Relaxed structures from a DFT study of the etch step CCl4(g) → CCl3 (near the surface, with no covalent bond to it) + Cl (on 3 Mo) (CCl4 breaking its C-Cl bond) on monolayer MoS2, with one top S in 16 missing

They can include metastable forms and reference structures, such as a clean host or a free molecule. Learned potentials proposed many of the starting structures, and made any amorphous part.

A slab (Mo16S31), relaxed in r2SCAN+rVV10 with the first atom held:
47
Lattice="12.6927 0 0 -6.3464 10.9922 0 0 0 22.5" pbc="T T F"
S 1.587 0.916 6.052
S 6.331 9.179 6.003
S 4.748 0.937 6.102
S 7.914 0.936 6.101
S 11.074 0.916 6.053
S -0.017 3.681 6.077
S 3.167 3.676 6.091
S 6.33 3.679 6.101
S 9.494 3.676 6.091
S -1.605 6.431 6.076
S 1.574 6.431 6.077
S 4.767 6.425 6.053
S 7.893 6.425 6.052
S -3.196 9.201 6.053
S -0.017 9.191 6.09
S 3.165 9.201 6.052
Mo -0.016 1.819 7.607
Mo 3.152 1.839 7.645
Mo 9.509 1.839 7.645
Mo -1.607 4.597 7.634
Mo 1.575 4.595 7.634
Mo 4.75 4.608 7.645
Mo 7.91 4.608 7.645
Mo -3.216 7.362 7.607
Mo -0.016 7.352 7.632
Mo 3.184 7.362 7.608
Mo 6.331 7.402 7.57
Mo -4.823 10.067 7.57
Mo -1.614 10.096 7.646
Mo 1.582 10.095 7.645
Mo 4.792 10.067 7.571
Mo 6.331 1.852 7.661
S 1.524 0.863 9.163
S 4.734 0.93 9.209
S 7.928 0.927 9.209
S 11.137 0.864 9.162
S -0.016 3.66 9.172
S 3.153 3.684 9.198
S 6.33 3.696 9.21
S 9.507 3.684 9.198
S -1.621 6.443 9.172
S 1.589 6.441 9.172
S 4.783 6.506 9.162
S 7.878 6.506 9.162
S -3.274 9.174 9.163
S -0.016 9.173 9.197
S 3.242 9.174 9.163

A slab (CCl4Mo16S31), relaxed in r2SCAN+rVV10 with the first atom held:
52
Lattice="12.6927 0 0 -6.3464 10.9922 0 0 0 22.5" pbc="T T F"
S 1.587 0.916 6.052
S 4.764 0.887 6.078
S 7.934 0.883 6.095
S 11.093 0.864 6.112
S -0.008 3.629 6.09
S 3.175 3.644 6.08
S 6.346 3.634 6.095
S 9.512 3.628 6.101
S -1.593 6.375 6.09
S 1.592 6.384 6.09
S 4.776 6.386 6.107
S 7.908 6.38 6.112
S -3.146 9.113 6.052
S 0.01 9.125 6.08
S 3.185 9.14 6.107
S 6.342 9.126 6.154
Mo -0.006 1.797 7.646
Mo 3.17 1.809 7.627
Mo 6.343 1.799 7.645
Mo -1.587 4.548 7.649
Mo 1.585 4.547 7.64
Mo -3.179 7.294 7.646
Mo -0.002 7.296 7.64
Mo -1.581 10.038 7.627
Mo -4.701 10.078 7.563
Mo 9.512 1.797 7.66
Mo 4.753 4.543 7.651
Mo 7.926 4.544 7.66
Mo 3.174 7.297 7.656
Mo 6.334 7.275 7.69
Mo 1.578 10.042 7.651
Mo 4.734 10.045 7.69
S 1.592 0.87 9.178
S 4.75 0.879 9.184
S 7.919 0.882 9.209
S 11.101 0.901 9.216
S 0.001 3.63 9.199
S 3.163 3.623 9.198
S 6.337 3.622 9.209
S 9.52 3.633 9.209
S -1.588 6.383 9.199
S 1.578 6.376 9.199
S 4.737 6.352 9.217
S 7.944 6.368 9.216
S -3.182 9.14 9.178
S -0.013 9.125 9.198
S 3.137 9.124 9.218
Cl 6.228 9.06 9.417
C 4.685 8.163 12.215
Cl 3.221 7.32 12.479
Cl 6.133 7.316 12.555
Cl 4.679 9.84 12.556

A slab (CCl4Mo16S31), relaxed in r2SCAN+rVV10 with the first atom held:
52
Lattice="12.6927 0 0 -6.3464 10.9922 0 0 0 22.5" pbc="T T F"
S 1.587 0.916 6.052
S 6.328 9.175 6.004
S 4.746 0.935 6.107
S 7.91 0.932 6.107
S 11.071 0.913 6.053
S -0.019 3.678 6.082
S 3.166 3.676 6.098
S 6.327 3.677 6.109
S 9.491 3.676 6.097
S -1.607 6.429 6.083
S 1.571 6.428 6.084
S 4.764 6.423 6.061
S 7.89 6.422 6.059
S -3.197 9.197 6.053
S -0.017 9.187 6.097
S 3.16 9.197 6.058
Mo -0.019 1.815 7.609
Mo 3.15 1.838 7.649
Mo 9.506 1.837 7.647
Mo -1.61 4.592 7.64
Mo 1.572 4.593 7.641
Mo -0.018 7.349 7.64
Mo -3.22 7.36 7.612
Mo 3.181 7.36 7.616
Mo 6.327 7.401 7.576
Mo -4.823 10.065 7.568
Mo -1.617 10.092 7.649
Mo 4.789 10.063 7.571
Mo 6.328 1.847 7.667
Mo 4.748 4.607 7.654
Mo 7.908 4.606 7.653
Mo 1.581 10.093 7.652
S 1.524 0.86 9.156
S 4.73 0.924 9.215
S 7.926 0.926 9.215
S 11.132 0.858 9.162
S -0.019 3.653 9.18
S 3.15 3.68 9.206
S 6.328 3.692 9.217
S 9.506 3.68 9.203
S -1.626 6.44 9.179
S 1.586 6.438 9.181
S 4.781 6.506 9.172
S 7.876 6.506 9.17
S -3.277 9.173 9.164
S -0.02 9.171 9.204
S 3.243 9.173 9.17
Cl 6.535 9.485 11.541
Cl 0.102 1.24 12.466
Cl -3.745 10.774 12.499
C -5.499 10.645 12.717
Cl 6.837 10.078 14.355

A slab (CCl4Mo16S31), relaxed in r2SCAN+rVV10 with the first atom held:
52
Lattice="12.6927 0 0 -6.3464 10.9922 0 0 0 22.5" pbc="T T F"
S 1.587 0.916 6.052
S 6.33 9.177 6.003
S 4.748 0.934 6.102
S 7.913 0.934 6.103
S 11.075 0.915 6.054
S -0.016 3.677 6.079
S 3.166 3.675 6.092
S 6.33 3.675 6.102
S 9.495 3.674 6.092
S -1.605 6.429 6.078
S 1.573 6.429 6.079
S 4.765 6.423 6.052
S 7.894 6.423 6.051
S -3.196 9.199 6.051
S -0.016 9.187 6.092
S 3.164 9.198 6.054
Mo -0.015 1.816 7.61
Mo 3.152 1.837 7.645
Mo 9.509 1.837 7.646
Mo -1.607 4.594 7.635
Mo 1.575 4.593 7.635
Mo 4.75 4.606 7.645
Mo 7.911 4.606 7.645
Mo -0.016 7.349 7.635
Mo -3.218 7.36 7.607
Mo 3.185 7.359 7.61
Mo 6.329 7.397 7.568
Mo -4.823 10.067 7.568
Mo -1.614 10.092 7.645
Mo 1.583 10.093 7.646
Mo 4.791 10.065 7.571
Mo 6.33 1.848 7.662
S 1.527 0.861 9.164
S 4.732 0.925 9.21
S 7.928 0.926 9.21
S 11.135 0.862 9.165
S -0.016 3.658 9.175
S 3.154 3.682 9.199
S 6.33 3.693 9.21
S 9.507 3.683 9.199
S -1.624 6.44 9.175
S 1.59 6.439 9.175
S 4.784 6.501 9.163
S 7.876 6.503 9.161
S -3.275 9.174 9.161
S -0.016 9.172 9.199
S 3.241 9.172 9.165
Cl 6.298 9.198 11.238
C 6.973 8.83 12.843
Cl 7.152 7.076 13.008
Cl -4.136 9.607 12.998
Cl 5.883 9.441 14.095
